Relaxed surfaces of Er2MgSe4 (Fd-3m)

Miller indices refer to the conventional cell with roughly a = 11.5 Å. A slab's termination, or an adsorbate's site, needn't be the most stable one. Unless it was free, the lattice is the bulk crystal's, which may come from another functional.

A (310) slab (16 Er, 8 Mg and 32 Se atoms), relaxed in r2SCAN+rVV10 with the first 22 atoms held:
56
Lattice="11.4879 0 0 0 18.164 0 0 0 22.6154" pbc="T T F"
Se 5.799 0.873 10.33
Se 11.433 9.955 10.33
Er 8.616 0.908 10.4
Mg 7.18 5.449 10.4
Er 8.616 9.99 10.4
Mg 10.052 14.531 10.4
Se 11.433 0.943 10.469
Se 5.799 10.025 10.469
Er 0 3.633 11.308
Se 8.671 3.563 11.343
Se 2.817 3.703 11.273
Se 8.561 12.645 11.343
Er 5.744 12.715 11.308
Se 2.927 12.785 11.273
Se 0.055 6.322 12.146
Se 5.689 15.404 12.146
Mg 4.308 1.816 12.216
Er 2.872 6.357 12.216
Mg 1.436 10.898 12.216
Er 2.872 15.439 12.216
Se 5.689 6.392 12.286
Se 0.055 15.474 12.286
Se 2.511 11.086 7.738
Se 8.898 10.681 7.79
Er 11.31 11.561 8.191
Se 0.187 14.302 8.441
Se 5.74 4.4 8.592
Se 0.296 4.537 8.648
Er 2.986 13.595 8.702
Se 5.699 13.731 8.651
Er 3.164 4.697 8.792
Se 2.77 7.267 9.372
Se 8.662 16.543 9.356
Er 11.46 7.093 9.575
Se 3.047 16.337 9.575
Er 5.893 16.267 9.605
Mg 0.527 16.636 9.841
Mg 3.301 9.715 9.857
Se 8.766 7.263 9.998
Se 3.022 9.084 12.617
Mg 9.045 6.633 12.759
Mg 6.271 17.876 12.774
Se 8.791 0.011 13.04
Er 0.149 0.081 13.011
Er 5.716 9.255 13.04
Se 8.514 9.08 13.243
Se 2.918 17.969 13.259
Er 8.908 11.651 13.823
Er 8.729 2.753 13.914
Se 11.443 2.617 13.965
Se 6.04 11.811 13.968
Se 11.484 11.947 14.023
Se 5.931 2.046 14.175
Er 5.566 4.787 14.424
Se 3.154 5.667 14.826
Se 8.255 5.262 14.877

A (310) slab with H added as an adsorbate (16 Er, 1 H, 8 Mg and 32 Se atoms, net moment 1 μB), relaxed in r2SCAN+rVV10 with the first 31 atoms held:
57
Lattice="11.4879 0 0 0 18.164 0 0 0 22.6154" pbc="T T F"
Se 8.898 10.681 6.54
Se 2.511 11.086 6.488
Er 11.31 11.561 6.941
Se 0.187 14.302 7.191
Se 5.74 4.4 7.342
Se 0.296 4.537 7.398
Se 5.699 13.731 7.401
Er 3.164 4.697 7.542
Er 2.986 13.595 7.452
Se 2.77 7.267 8.122
Se 8.662 16.543 8.106
Er 11.46 7.093 8.325
Se 3.047 16.337 8.325
Er 5.893 16.267 8.355
Mg 3.301 9.715 8.607
Mg 0.527 16.636 8.591
Se 8.766 7.263 8.748
Se 5.799 0.873 9.08
Er 8.616 0.908 9.15
Mg 7.18 5.449 9.15
Er 8.616 9.99 9.15
Se 11.433 9.955 9.08
Mg 10.052 14.531 9.15
Se 11.433 0.943 9.219
Se 5.799 10.025 9.219
Se 2.817 3.703 10.023
Se 2.927 12.785 10.023
Er 0 3.633 10.058
Se 8.671 3.563 10.093
Se 8.561 12.645 10.093
Er 5.744 12.715 10.058
Se 5.648 6.578 10.781
Se 0.108 6.293 10.937
Er 2.939 15.533 10.9
Se 0.139 15.589 10.942
Mg 4.191 1.915 10.993
Se 5.756 15.488 10.994
Er 2.855 6.465 11.053
Mg 1.114 11.039 11.24
Se 2.912 9.207 11.416
Mg 9.136 6.759 11.459
Mg 6.226 18.045 11.575
Er 0.143 0.143 11.782
Se 8.769 0.068 11.812
Er 5.671 9.216 11.968
Se 8.541 9.175 11.975
Se 2.93 18.03 12.044
Er 8.756 11.726 12.605
Se 11.422 2.669 12.709
Er 8.655 2.834 12.673
Se 5.896 2.438 12.832
Se 5.983 11.871 12.755
Se 11.333 12.208 13.028
Er 5.793 5.557 13.239
H 5.765 7.683 13.524
Se 8.509 5.406 13.572
Se 3.117 5.528 13.584
